Relaxed structures from a DFT study of an adlayer of atomic N on Al/Ni-terminated NiAl(110)

They can include metastable forms and reference structures, such as a clean host or a free molecule. Learned potentials proposed many of the starting structures, and made any amorphous part.

A slab (Al32N8Ni32), relaxed in rev-vdW-DF2 with the first 32 atoms held:
72
Lattice="9.9787 0 0 -3.3262 9.408 0 0 0 20" pbc="T T F"
Ni 0 0 6
Al 2.495 0 6
Ni 4.989 0 6
Al 7.484 0 6
Al -0.832 2.352 6
Ni 1.663 2.352 6
Al 4.158 2.352 6
Ni 6.652 2.352 6
Ni -1.663 4.704 6
Al 0.832 4.704 6
Ni 3.326 4.704 6
Al 5.821 4.704 6
Al -2.495 7.056 6
Ni 0 7.056 6
Al 2.495 7.056 6
Ni 4.989 7.056 6
Al 0.832 1.176 8.037
Ni 3.326 1.176 8.037
Al 5.821 1.176 8.037
Ni 8.316 1.176 8.037
Ni 0 3.528 8.037
Al 2.495 3.528 8.037
Ni 4.989 3.528 8.037
Al 7.484 3.528 8.037
Al -0.832 5.88 8.037
Ni 1.663 5.88 8.037
Al 4.158 5.88 8.037
Ni 6.653 5.88 8.037
Ni -1.663 8.232 8.037
Al 0.832 8.232 8.037
Ni 3.326 8.232 8.037
Al 5.821 8.232 8.037
Al 2.529 0.048 10.047
Ni 6.71 2.326 9.985
Al 4.194 2.403 9.953
Ni -1.653 4.679 9.994
Ni 3.283 4.749 9.984
Al 5.797 4.67 9.971
Ni 4.962 7.057 9.994
Al -0.823 2.36 10.088
Ni 1.642 2.379 10.123
Al 0.803 4.699 10.087
Al 7.437 6.989 10.067
Al 2.499 7.066 10.089
Ni 1.695 9.397 10.123
Al 4.163 9.379 10.087
Ni 0.016 0.004 10.165
Ni -0.002 7.073 10.166
Ni 5.009 3.556 11.932
Ni 6.482 5.639 11.922
Ni 8.478 1.099 12.044
Ni 3.547 1.489 11.956
Ni 1.536 6.008 12.045
Ni -1.683 8.204 12.008
Al 5.888 1.234 12.115
Ni 0.079 3.35 12.098
Al 2.527 3.611 12.115
Ni 3.132 8.247 12.098
N -0.069 7.073 12.203
N -3.287 9.349 12.203
Al -1.164 5.627 12.272
Al 5.693 7.834 12.272
Al 1.197 1.295 12.599
Al 0.822 8.617 12.599
N 2.659 0.233 13.073
N 7.204 1.753 13.21
N 2.578 5.024 13.21
N -1.009 4.18 13.334
N 4.278 7.497 13.334
N 5.765 4.624 13.392
Al 7.28 3.538 13.453
Al 4.236 5.69 13.453

A slab (Al32N10Ni32), relaxed in rev-vdW-DF2 with the first 32 atoms held:
74
Lattice="9.9787 0 0 -3.3262 9.408 0 0 0 20" pbc="T T F"
Ni 0 0 6
Al 2.495 0 6
Ni 4.989 0 6
Al 7.484 0 6
Al -0.832 2.352 6
Ni 1.663 2.352 6
Al 4.158 2.352 6
Ni 6.652 2.352 6
Ni -1.663 4.704 6
Al 0.832 4.704 6
Ni 3.326 4.704 6
Al 5.821 4.704 6
Al -2.495 7.056 6
Ni 0 7.056 6
Al 2.495 7.056 6
Ni 4.989 7.056 6
Al 0.832 1.176 8.037
Ni 3.326 1.176 8.037
Al 5.821 1.176 8.037
Ni 8.316 1.176 8.037
Ni 0 3.528 8.037
Al 2.495 3.528 8.037
Ni 4.989 3.528 8.037
Al 7.484 3.528 8.037
Al -0.832 5.88 8.037
Ni 1.663 5.88 8.037
Al 4.158 5.88 8.037
Ni 6.653 5.88 8.037
Ni -1.663 8.232 8.037
Al 0.832 8.232 8.037
Ni 3.326 8.232 8.037
Al 5.821 8.232 8.037
Al 2.493 0.001 9.975
Al -0.832 2.351 10.023
Ni 1.676 2.352 10.023
Al 4.158 2.353 10.043
Ni 6.639 2.354 10.022
Al 5.82 4.705 9.975
Al -2.494 7.057 10.042
Ni -0.013 7.058 10.022
Al 2.494 7.055 10.023
Ni 5.002 7.056 10.023
Al 7.484 0.001 10.071
Al 0.832 4.705 10.071
Ni -0.022 0.062 10.189
Ni -1.641 4.641 10.189
Ni 3.304 4.766 10.189
Ni 1.685 9.345 10.189
Ni 3.359 1.042 11.896
Ni 4.955 3.665 11.899
Ni 6.685 5.746 11.896
Ni -1.698 8.369 11.899
Ni 8.462 1.184 11.989
Ni -0.151 3.523 11.986
Ni 1.809 5.888 11.989
Ni 3.175 8.227 11.986
N 9.949 0.039 12.23
N -1.639 4.667 12.229
N 3.297 4.743 12.23
N 1.687 9.371 12.229
Al 5.947 1.52 12.26
Al 2.364 3.187 12.258
Al -0.706 6.224 12.26
Al 5.69 7.891 12.258
Al 1.067 1.073 13.267
N 7.38 1.851 13.327
N 0.931 2.854 13.324
Al 7.247 3.633 13.271
Al 4.393 5.777 13.267
N 0.728 6.555 13.327
N 4.257 7.558 13.324
Al 0.594 8.337 13.271
N 2.494 0.002 13.445
N 5.82 4.706 13.445

A slab (Al32N10Ni32), relaxed in rev-vdW-DF2 with the first 32 atoms held:
74
Lattice="9.9787 0 0 -3.3262 9.408 0 0 0 20" pbc="T T F"
Ni 0 0 6
Al 2.495 0 6
Ni 4.989 0 6
Al 7.484 0 6
Al -0.832 2.352 6
Ni 1.663 2.352 6
Al 4.158 2.352 6
Ni 6.652 2.352 6
Ni -1.663 4.704 6
Al 0.832 4.704 6
Ni 3.326 4.704 6
Al 5.821 4.704 6
Al -2.495 7.056 6
Ni 0 7.056 6
Al 2.495 7.056 6
Ni 4.989 7.056 6
Al 0.832 1.176 8.037
Ni 3.326 1.176 8.037
Al 5.821 1.176 8.037
Ni 8.316 1.176 8.037
Ni 0 3.528 8.037
Al 2.495 3.528 8.037
Ni 4.989 3.528 8.037
Al 7.484 3.528 8.037
Al -0.832 5.88 8.037
Ni 1.663 5.88 8.037
Al 4.158 5.88 8.037
Ni 6.653 5.88 8.037
Ni -1.663 8.232 8.037
Al 0.832 8.232 8.037
Ni 3.326 8.232 8.037
Al 5.821 8.232 8.037
Al 2.541 0.043 9.925
Al 5.787 4.662 9.94
Ni 6.642 2.321 10.033
Al 9.145 2.325 10.009
Ni 1.661 2.372 10.015
Al 4.143 2.362 9.978
Al 2.503 7.098 10.03
Ni 5.016 7.064 10.03
Al 0.8 4.702 10.056
Ni 0.015 7.066 10.079
Ni 1.718 9.38 10.095
Al 4.169 9.383 10.082
Ni 9.958 0.039 10.217
Ni 3.285 4.8 10.171
Al -2.481 7.028 10.169
Ni 8.344 4.599 10.265
Ni 3.437 1.147 11.886
Ni 4.904 3.526 11.888
Ni 6.517 5.441 11.937
Ni 1.732 5.916 11.927
Ni -1.489 8.614 11.885
Ni 8.43 1.164 11.989
Ni -0.095 3.422 11.989
Ni 3.182 8.244 12.031
Al 5.809 1.187 12.173
N 3.244 4.822 12.161
N -0.001 0.181 12.308
Al 2.392 3.238 12.264
N 8.373 4.435 12.328
N -2.488 7.033 12.281
Al 5.861 7.948 12.425
Al -0.885 6.112 12.476
Al 0.833 8.424 12.895
Al 7.129 3.42 13.235
Al 4.385 5.735 13.236
N 0.662 6.651 13.216
Al 1.204 1.111 13.336
N 7.199 1.637 13.268
N 4.329 7.524 13.294
N 2.751 0.119 13.394
N 1.019 2.886 13.389
N 5.693 4.498 13.475

A slab (Al32N10Ni32), relaxed in rev-vdW-DF2 with the first 32 atoms held:
74
Lattice="9.9787 0 0 -3.3262 9.408 0 0 0 20" pbc="T T F"
Ni 0 0 6
Al 2.495 0 6
Ni 4.989 0 6
Al 7.484 0 6
Al -0.832 2.352 6
Ni 1.663 2.352 6
Al 4.158 2.352 6
Ni 6.652 2.352 6
Ni -1.663 4.704 6
Al 0.832 4.704 6
Ni 3.326 4.704 6
Al 5.821 4.704 6
Al -2.495 7.056 6
Ni 0 7.056 6
Al 2.495 7.056 6
Ni 4.989 7.056 6
Al 0.832 1.176 8.037
Ni 3.326 1.176 8.037
Al 5.821 1.176 8.037
Ni 8.316 1.176 8.037
Ni 0 3.528 8.037
Al 2.495 3.528 8.037
Ni 4.989 3.528 8.037
Al 7.484 3.528 8.037
Al -0.832 5.88 8.037
Ni 1.663 5.88 8.037
Al 4.158 5.88 8.037
Ni 6.653 5.88 8.037
Ni -1.663 8.232 8.037
Al 0.832 8.232 8.037
Ni 3.326 8.232 8.037
Al 5.821 8.232 8.037
Al 4.132 2.341 9.944
Al 2.551 0.024 9.986
Ni 1.634 2.351 10.014
Ni 6.649 2.387 10.015
Ni 8.327 4.593 10.007
Al 5.748 4.712 9.997
Al 2.567 7.111 10.008
Ni 4.999 7.133 9.959
Al 7.543 0.02 10.091
Al 9.142 2.301 10.091
Al 0.768 4.637 10.081
Al 7.487 6.941 10.132
Ni 0.081 7.053 10.125
Ni 1.774 9.396 10.111
Ni 3.299 4.748 10.153
Ni -3.267 9.39 10.237
Ni 1.755 5.946 11.824
Ni 3.466 1.183 11.897
Ni 4.857 3.383 11.885
Ni 6.817 4.811 12.034
Ni -1.359 8.363 12.024
Ni 8.57 1.004 12.101
Al 5.946 1.234 12.102
Ni -0.221 3.427 12.114
N 7.439 6.727 12.07
Ni 3.356 8.189 12.055
N 3.193 4.797 12.2
N 0.265 7.031 12.22
Al 2.276 3.249 12.253
N -3.128 9.386 12.323
Al -0.986 5.77 12.44
Al 5.955 7.793 12.362
Al 1.083 8.552 12.788
Al 4.5 5.531 13.216
Al 1.317 1.028 13.332
N 7.261 1.415 13.349
N -1.464 4.276 13.281
N 4.482 7.317 13.268
N 2.9 0.083 13.383
N 0.991 2.778 13.446
N 5.688 4.17 13.505
Al 7.198 3.155 13.782

A slab (Al32N12Ni32), relaxed in rev-vdW-DF2 with the first 32 atoms held:
76
Lattice="9.9787 0 0 -3.3262 9.408 0 0 0 20" pbc="T T F"
Ni 0 0 6
Al 2.495 0 6
Ni 4.989 0 6
Al 7.484 0 6
Al -0.832 2.352 6
Ni 1.663 2.352 6
Al 4.158 2.352 6
Ni 6.652 2.352 6
Ni -1.663 4.704 6
Al 0.832 4.704 6
Ni 3.326 4.704 6
Al 5.821 4.704 6
Al -2.495 7.056 6
Ni 0 7.056 6
Al 2.495 7.056 6
Ni 4.989 7.056 6
Al 0.832 1.176 8.037
Ni 3.326 1.176 8.037
Al 5.821 1.176 8.037
Ni 8.316 1.176 8.037
Ni 0 3.528 8.037
Al 2.495 3.528 8.037
Ni 4.989 3.528 8.037
Al 7.484 3.528 8.037
Al -0.832 5.88 8.037
Ni 1.663 5.88 8.037
Al 4.158 5.88 8.037
Ni 6.653 5.88 8.037
Ni -1.663 8.232 8.037
Al 0.832 8.232 8.037
Ni 3.326 8.232 8.037
Al 5.821 8.232 8.037
Ni 3.443 4.658 9.887
Al 7.488 0.013 10.016
Ni 6.791 2.304 9.971
Al -0.759 2.352 10.002
Ni -1.634 4.67 9.965
Ni -0.149 7.019 10
Ni 4.93 7.07 10.041
Al 7.379 7.117 10.047
Al -0.845 9.393 9.973
Al 4.304 2.373 10.107
Al 0.822 4.719 10.144
Al 5.857 4.711 10.135
Ni 6.603 9.394 10.073
Ni 1.713 2.301 10.209
Al 2.412 6.927 10.196
Ni 1.64 9.274 10.168
N 2.239 5.353 11.3
N 7.029 4.94 11.643
Ni 8.349 1.325 11.889
Ni -1.54 8.272 11.937
Ni 3.297 8.331 11.893
Ni 3.308 1.031 11.982
Ni 0.119 3.314 12.015
N 4.482 2.621 12.057
Al -1.374 5.977 12.111
N 1.676 9.306 12.181
Al 5.969 1.465 12.309
N 1.837 2.457 12.264
Al 3.065 3.892 12.315
Ni 5.386 5.727 12.385
Al 5.981 8.389 12.367
Al 7.754 3.583 12.827
Ni 0.915 5.42 12.828
N 4.561 7.374 12.901
N 9.391 0.607 13.223
Al 1.139 1.025 13.216
N -0.688 4.569 13.183
Al 0.663 8.199 13.271
N -0.833 9.235 13.433
Ni 5.287 3.53 13.625
N 4.037 4.842 13.615
N 6.698 2.398 13.721
Al 3.272 6.452 13.823
N 1.54 6.815 13.971

A slab (Al32N12Ni32), relaxed in rev-vdW-DF2 with the first 32 atoms held:
76
Lattice="9.9787 0 0 -3.3262 9.408 0 0 0 20" pbc="T T F"
Ni 0 0 6
Al 2.495 0 6
Ni 4.989 0 6
Al 7.484 0 6
Al -0.832 2.352 6
Ni 1.663 2.352 6
Al 4.158 2.352 6
Ni 6.652 2.352 6
Ni -1.663 4.704 6
Al 0.832 4.704 6
Ni 3.326 4.704 6
Al 5.821 4.704 6
Al -2.495 7.056 6
Ni 0 7.056 6
Al 2.495 7.056 6
Ni 4.989 7.056 6
Al 0.832 1.176 8.037
Ni 3.326 1.176 8.037
Al 5.821 1.176 8.037
Ni 8.316 1.176 8.037
Ni 0 3.528 8.037
Al 2.495 3.528 8.037
Ni 4.989 3.528 8.037
Al 7.484 3.528 8.037
Al -0.832 5.88 8.037
Ni 1.663 5.88 8.037
Al 4.158 5.88 8.037
Ni 6.653 5.88 8.037
Ni -1.663 8.232 8.037
Al 0.832 8.232 8.037
Ni 3.326 8.232 8.037
Al 5.821 8.232 8.037
Al 2.496 0.001 9.902
Al 5.821 4.703 9.902
Al 7.484 -0.001 10.044
Al -0.831 2.352 10.002
Al 0.832 4.705 10.044
Al 2.495 7.055 10.002
Ni 6.633 2.341 10.066
Ni 1.684 2.362 10.067
Al 4.159 2.351 10.078
Ni -0.021 7.045 10.066
Al -2.495 7.055 10.079
Ni 5.009 7.066 10.066
Ni 9.923 0.053 10.216
Ni -1.607 4.649 10.217
Ni 3.27 4.757 10.217
Ni 1.719 9.354 10.217
Ni 3.236 0.948 11.86
Ni 8.346 1.227 11.943
Ni -0.029 3.476 11.943
Ni 5.078 3.757 11.86
Ni 6.561 5.652 11.859
Ni 1.694 5.932 11.944
Ni 3.296 8.18 11.944
Ni -1.573 8.461 11.859
N 9.856 0.176 12.187
N -1.541 4.526 12.186
N 3.205 4.881 12.188
N 1.785 9.23 12.188
Al 5.731 1.458 12.658
Al 2.583 3.245 12.659
Al -0.92 6.162 12.657
Al 5.909 7.949 12.656
N 4.158 2.352 12.859
N -2.495 7.056 12.856
Al 1.061 1.09 13.225
Al 7.253 3.614 13.225
Al 4.389 5.795 13.227
Al 0.601 8.316 13.225
N 2.494 -0.001 13.442
N 7.34 1.835 13.361
N 0.975 2.868 13.362
N 5.821 4.704 13.443
N 0.687 6.538 13.362
N 4.302 7.573 13.363

A slab (Al32N12Ni32), relaxed in rev-vdW-DF2 with the first 32 atoms held:
76
Lattice="9.9787 0 0 -3.3262 9.408 0 0 0 20" pbc="T T F"
Ni 0 0 6
Al 2.495 0 6
Ni 4.989 0 6
Al 7.484 0 6
Al -0.832 2.352 6
Ni 1.663 2.352 6
Al 4.158 2.352 6
Ni 6.652 2.352 6
Ni -1.663 4.704 6
Al 0.832 4.704 6
Ni 3.326 4.704 6
Al 5.821 4.704 6
Al -2.495 7.056 6
Ni 0 7.056 6
Al 2.495 7.056 6
Ni 4.989 7.056 6
Al 0.832 1.176 8.037
Ni 3.326 1.176 8.037
Al 5.821 1.176 8.037
Ni 8.316 1.176 8.037
Ni 0 3.528 8.037
Al 2.495 3.528 8.037
Ni 4.989 3.528 8.037
Al 7.484 3.528 8.037
Al -0.832 5.88 8.037
Ni 1.663 5.88 8.037
Al 4.158 5.88 8.037
Ni 6.653 5.88 8.037
Ni -1.663 8.232 8.037
Al 0.832 8.232 8.037
Ni 3.326 8.232 8.037
Al 5.821 8.232 8.037
Ni 3.456 4.587 9.907
Al 7.588 0.029 10.044
Ni 0.032 0.054 10.007
Ni -1.631 4.659 9.953
Al 5.869 4.735 10.023
Ni -0.13 6.982 9.993
Ni 4.951 7.053 9.971
Al -0.78 9.359 10.007
Al -0.729 2.349 10.077
Al 4.313 2.291 10.051
Ni 6.791 2.326 10.084
Al 7.4 7.147 10.1
Ni 1.775 2.252 10.211
Al 0.812 4.682 10.164
Al 2.46 6.886 10.163
Ni 1.733 9.182 10.168
N 2.203 5.378 11.299
N 7.026 4.478 11.631
Ni 5.277 3.452 11.929
Ni 3.472 8.215 11.868
Ni 3.568 0.982 11.959
Ni 8.547 1.191 12.049
Ni 0.281 3.212 12.113
Al -1.347 5.775 12.053
N 7.282 7.071 12.065
Ni -1.185 8.275 12.08
Al 3 3.911 12.24
N 1.83 9.161 12.154
Al 6.084 1.317 12.277
N 2.051 2.35 12.268
Ni 5.735 5.856 12.308
Al 6.107 8.378 12.67
Ni 0.959 5.372 12.939
Al 7.865 3.433 12.986
N 4.69 7.317 12.989
N -0.643 4.491 13.226
N 4.407 4.618 13.244
N 9.754 0.569 13.378
Al 1.482 0.992 13.368
Al 0.959 8.104 13.402
N 7.301 1.827 13.49
N -0.46 9.249 13.561
Al 3.507 6.16 13.703
N 1.816 6.658 14.024

A slab (Al32N12Ni32), relaxed in rev-vdW-DF2 with the first 32 atoms held:
76
Lattice="9.9787 0 0 -3.3262 9.408 0 0 0 20" pbc="T T F"
Ni 0 0 6
Al 2.495 0 6
Ni 4.989 0 6
Al 7.484 0 6
Al -0.832 2.352 6
Ni 1.663 2.352 6
Al 4.158 2.352 6
Ni 6.652 2.352 6
Ni -1.663 4.704 6
Al 0.832 4.704 6
Ni 3.326 4.704 6
Al 5.821 4.704 6
Al -2.495 7.056 6
Ni 0 7.056 6
Al 2.495 7.056 6
Ni 4.989 7.056 6
Al 0.832 1.176 8.037
Ni 3.326 1.176 8.037
Al 5.821 1.176 8.037
Ni 8.316 1.176 8.037
Ni 0 3.528 8.037
Al 2.495 3.528 8.037
Ni 4.989 3.528 8.037
Al 7.484 3.528 8.037
Al -0.832 5.88 8.037
Ni 1.663 5.88 8.037
Al 4.158 5.88 8.037
Ni 6.653 5.88 8.037
Ni -1.663 8.232 8.037
Al 0.832 8.232 8.037
Ni 3.326 8.232 8.037
Al 5.821 8.232 8.037
Al 2.512 0.024 9.889
Al 5.8 4.675 9.893
Ni 5.015 0.011 10.041
Al -0.788 2.421 10.013
Ni 1.667 2.379 10.041
Ni -1.647 4.711 10.021
Al 2.548 7.118 10.013
Ni 4.993 7.074 10.021
Al 4.13 2.31 10.093
Al 0.798 4.661 10.073
Al 7.455 7.013 10.134
Al 4.13 9.36 10.073
Ni 0.014 0.033 10.173
Ni 6.661 2.349 10.198
Ni 3.325 4.706 10.205
Ni 0.032 7.075 10.166
Ni 8.361 1.271 11.815
Ni 1.735 5.956 11.815
Ni -1.499 8.436 11.824
Ni 3.148 0.908 11.911
Ni 5.08 3.636 11.884
Ni 6.405 5.515 11.883
Ni -0.028 3.491 12.106
Ni 3.305 8.189 12.105
N 9.792 0.196 12.213
N 0.244 6.949 12.214
N 6.862 2.242 12.253
N 3.149 4.866 12.253
N 7.426 6.968 12.337
Al -1.119 5.782 12.422
Al 5.832 7.925 12.42
Al 5.515 1.109 12.664
Al 2.543 3.213 12.66
N 4.099 2.262 12.813
Al 0.996 1.001 13.324
Al 7.28 3.642 13.339
Al 4.339 5.721 13.333
Al 0.62 8.325 13.334
N -1.07 4.321 13.446
N 4.436 7.483 13.441
N 1.029 2.762 13.479
N 5.761 4.615 13.476
N 2.271 8.941 13.486
N -0.885 9.325 13.462

A slab (Al32N13Ni32), relaxed in rev-vdW-DF2 with the first 32 atoms held:
77
Lattice="9.9787 0 0 -3.3262 9.408 0 0 0 20" pbc="T T F"
Ni 0 0 6
Al 2.495 0 6
Ni 4.989 0 6
Al 7.484 0 6
Al -0.832 2.352 6
Ni 1.663 2.352 6
Al 4.158 2.352 6
Ni 6.652 2.352 6
Ni -1.663 4.704 6
Al 0.832 4.704 6
Ni 3.326 4.704 6
Al 5.821 4.704 6
Al -2.495 7.056 6
Ni 0 7.056 6
Al 2.495 7.056 6
Ni 4.989 7.056 6
Al 0.832 1.176 8.037
Ni 3.326 1.176 8.037
Al 5.821 1.176 8.037
Ni 8.316 1.176 8.037
Ni 0 3.528 8.037
Al 2.495 3.528 8.037
Ni 4.989 3.528 8.037
Al 7.484 3.528 8.037
Al -0.832 5.88 8.037
Ni 1.663 5.88 8.037
Al 4.158 5.88 8.037
Ni 6.653 5.88 8.037
Ni -1.663 8.232 8.037
Al 0.832 8.232 8.037
Ni 3.326 8.232 8.037
Al 5.821 8.232 8.037
Ni 3.456 4.576 9.877
Al 2.513 0.078 10.039
Ni 5.033 7.016 9.953
Ni 0.13 7.349 10.007
Ni -3.257 9.373 10.01
Al -0.707 2.207 10.118
Ni 6.716 2.188 10.081
Al 4.266 2.307 10.062
Al 5.82 4.68 10.098
Al 2.557 6.926 10.149
Al -2.453 7.061 10.148
Al 4.292 9.362 10.082
Ni 8.153 4.22 10.171
Al 0.636 4.768 10.173
Ni 1.769 9.272 10.161
Ni 1.729 2.34 10.252
N -0.916 5.881 10.547
N 2.148 5.365 11.092
N 6.803 4.503 11.831
Ni 3.407 8.226 11.93
Ni 3.479 1.104 12.036
Ni 5.081 3.431 12.033
Ni 8.467 1.151 12.111
Ni 0.159 3.312 12.136
N 7.167 7.143 12.086
Ni -1.412 8.504 12.129
N 1.707 9.111 12.155
Al 5.953 1.278 12.294
N 1.925 2.478 12.316
Al 2.745 4.112 12.298
Al -1.561 5.782 12.318
Ni 5.516 5.893 12.395
Al 5.986 8.369 12.816
Al 7.693 3.361 13.043
N 4.542 7.35 13.141
N 4.187 4.694 13.305
Al 1.369 1.128 13.432
N -0.835 4.4 13.368
Al 0.785 8.12 13.428
N 9.677 0.574 13.457
N 7.196 1.719 13.506
N -0.547 9.39 13.577
Ni 0.515 5.533 13.727
Al 3.342 6.233 13.899
N 1.679 6.787 14.286

A slab (Al32N13Ni32), relaxed in rev-vdW-DF2 with the first 32 atoms held:
77
Lattice="9.9787 0 0 -3.3262 9.408 0 0 0 20" pbc="T T F"
Ni 0 0 6
Al 2.495 0 6
Ni 4.989 0 6
Al 7.484 0 6
Al -0.832 2.352 6
Ni 1.663 2.352 6
Al 4.158 2.352 6
Ni 6.652 2.352 6
Ni -1.663 4.704 6
Al 0.832 4.704 6
Ni 3.326 4.704 6
Al 5.821 4.704 6
Al -2.495 7.056 6
Ni 0 7.056 6
Al 2.495 7.056 6
Ni 4.989 7.056 6
Al 0.832 1.176 8.037
Ni 3.326 1.176 8.037
Al 5.821 1.176 8.037
Ni 8.316 1.176 8.037
Ni 0 3.528 8.037
Al 2.495 3.528 8.037
Ni 4.989 3.528 8.037
Al 7.484 3.528 8.037
Al -0.832 5.88 8.037
Ni 1.663 5.88 8.037
Al 4.158 5.88 8.037
Ni 6.653 5.88 8.037
Ni -1.663 8.232 8.037
Al 0.832 8.232 8.037
Ni 3.326 8.232 8.037
Al 5.821 8.232 8.037
Ni 1.7 9.395 9.839
Ni 3.401 4.614 9.916
Ni 5.113 6.996 9.889
Ni 0.054 7.241 9.907
Al 4.106 2.331 10.034
Ni 6.643 9.317 9.99
Al 9.156 2.183 10.11
Ni 1.625 2.345 10.062
Ni 6.658 2.31 10.108
Al 5.886 4.68 10.114
Al 2.587 6.934 10.082
Ni 8.275 4.379 10.153
Al 0.771 4.75 10.213
Al 4.132 9.324 10.237
Al 2.455 0.023 10.27
Al -2.344 6.944 10.382
N -0.673 5.857 11.024
N 2.176 5.479 11.392
N 4.027 0.163 11.496
N 3.989 7.683 11.508
Ni 4.938 3.525 11.892
Ni 2.164 8.433 11.889
Al 5.491 1.307 12.111
Ni -0.005 3.24 12.073
Ni 8.498 1.051 12.184
N 7.065 6.902 12.247
Al 5.701 8.146 12.209
Ni 2.891 1.455 12.286
Al 2.692 3.932 12.374
Ni 0.714 6.453 12.373
Ni 5.831 5.535 12.71
Al -1.554 5.686 12.799
Al 3.368 6.398 12.777
Al 7.129 3.182 12.876
N 1.542 2.707 13.009
Ni -1.889 8.305 13.139
N 6.936 1.393 13.194
N -1.284 3.954 13.211
N 4.2 4.77 13.155
N 9.776 0.047 13.257
N 2.006 7.399 13.523
N -0.621 6.992 13.648
N 2.604 0.288 13.921
Al 1.029 1.216 13.882
Al 0.51 8.328 14.035

A slab (Al32N13Ni32), relaxed in rev-vdW-DF2 with the first 32 atoms held:
77
Lattice="9.9787 0 0 -3.3262 9.408 0 0 0 20" pbc="T T F"
Ni 0 0 6
Al 2.495 0 6
Ni 4.989 0 6
Al 7.484 0 6
Al -0.832 2.352 6
Ni 1.663 2.352 6
Al 4.158 2.352 6
Ni 6.652 2.352 6
Ni -1.663 4.704 6
Al 0.832 4.704 6
Ni 3.326 4.704 6
Al 5.821 4.704 6
Al -2.495 7.056 6
Ni 0 7.056 6
Al 2.495 7.056 6
Ni 4.989 7.056 6
Al 0.832 1.176 8.037
Ni 3.326 1.176 8.037
Al 5.821 1.176 8.037
Ni 8.316 1.176 8.037
Ni 0 3.528 8.037
Al 2.495 3.528 8.037
Ni 4.989 3.528 8.037
Al 7.484 3.528 8.037
Al -0.832 5.88 8.037
Ni 1.663 5.88 8.037
Al 4.158 5.88 8.037
Ni 6.653 5.88 8.037
Ni -1.663 8.232 8.037
Al 0.832 8.232 8.037
Ni 3.326 8.232 8.037
Al 5.821 8.232 8.037
Ni 3.448 4.606 9.884
Al 5.793 4.775 9.932
Al 7.456 0.054 10.022
Al -0.752 2.345 10.044
Al 4.243 2.308 10.016
Ni 8.297 4.71 9.981
Ni -0.089 7.008 9.989
Ni 6.615 9.405 10.021
Ni 6.789 2.444 10.121
Al 0.965 4.678 10.107
Al 2.454 6.954 10.108
Ni 4.931 7.148 10.095
Al -0.892 9.354 10.067
Al 7.44 7.095 10.223
Ni 1.55 9.294 10.178
Ni 1.669 2.306 10.253
N -0.309 5.328 11.317
N 6.89 4.219 11.388
N 2.421 5.41 11.389
Ni 8.443 1.165 11.947
Ni 3.292 1.181 11.979
Ni 5.21 3.384 11.996
Ni 3.085 8.308 11.977
Al 6.112 1.294 12.13
Ni 0.025 3.457 12.147
N 4.675 7.23 12.134
N 4.858 0.021 12.224
Al 2.926 3.778 12.227
Ni 5.835 5.657 12.19
N 7.346 6.905 12.162
N 1.68 2.47 12.287
Ni 1.009 6.402 12.32
Ni -1.286 8.345 12.335
Al 6.108 8.306 12.418
Al 7.566 3.19 12.846
Al -1.345 5.734 12.889
Al 3.522 6.105 13.039
N 4.324 4.47 13.279
N 9.42 0.436 13.365
Al 1.097 1.105 13.376
N -0.304 7.11 13.455
N 2.256 7.284 13.541
N 2.698 0.284 13.63
N -1.079 4.078 13.605
Al 0.835 8.499 13.703

A slab (Al32N14Ni32), relaxed in rev-vdW-DF2 with the first 32 atoms held:
78
Lattice="9.9787 0 0 -3.3262 9.408 0 0 0 20" pbc="T T F"
Ni 0 0 6
Al 2.495 0 6
Ni 4.989 0 6
Al 7.484 0 6
Al -0.832 2.352 6
Ni 1.663 2.352 6
Al 4.158 2.352 6
Ni 6.652 2.352 6
Ni -1.663 4.704 6
Al 0.832 4.704 6
Ni 3.326 4.704 6
Al 5.821 4.704 6
Al -2.495 7.056 6
Ni 0 7.056 6
Al 2.495 7.056 6
Ni 4.989 7.056 6
Al 0.832 1.176 8.037
Ni 3.326 1.176 8.037
Al 5.821 1.176 8.037
Ni 8.316 1.176 8.037
Ni 0 3.528 8.037
Al 2.495 3.528 8.037
Ni 4.989 3.528 8.037
Al 7.484 3.528 8.037
Al -0.832 5.88 8.037
Ni 1.663 5.88 8.037
Al 4.158 5.88 8.037
Ni 6.653 5.88 8.037
Ni -1.663 8.232 8.037
Al 0.832 8.232 8.037
Ni 3.326 8.232 8.037
Al 5.821 8.232 8.037
Ni -0.012 0.054 9.907
Ni 3.429 4.628 9.934
Al 5.831 4.761 9.934
Ni -0.006 7.035 9.93
Ni 1.656 2.24 10.018
Al 4.165 2.254 9.977
Al 7.543 0.112 10.057
Ni 6.737 2.408 10.081
Ni 8.355 4.332 10.143
Al 2.455 6.944 10.051
Al -2.484 7.1 10.097
Ni 4.897 7.156 10.083
Al 0.945 4.552 10.203
Al -0.865 9.344 10.218
Ni 1.654 9.324 10.174
Al -0.655 2.168 10.99
N -0.329 5.523 11.143
N 6.871 4.074 11.441
N 2.468 5.097 11.607
Ni 4.955 3.441 11.807
Ni 3.166 8.19 11.913
Ni 3.463 1.155 12.032
N 7.416 7.135 11.977
Ni 6.003 5.743 12.12
N 4.756 7.204 12.11
N 5.065 0.008 12.166
Al 6.229 1.404 12.223
Al 2.415 3.314 12.247
Ni 1.121 6.374 12.237
Al 6.098 8.49 12.18
Al -1.326 5.927 12.712
Ni -1.453 8.548 12.886
Al 3.655 5.874 12.978
Ni 8.683 1.414 13.254
N -0.194 7.22 13.318
N 0.156 0.213 13.442
N 5.003 4.601 13.368
Ni -0.292 3.527 13.49
N 2.393 7.149 13.463
Al 6.727 3.761 13.61
Al 1.051 8.488 13.655
N 3.02 0.384 13.831
N 7.023 1.953 13.751
N 1.417 3.092 13.767
N 8.318 4.589 13.894
Al 1.486 1.317 14.026
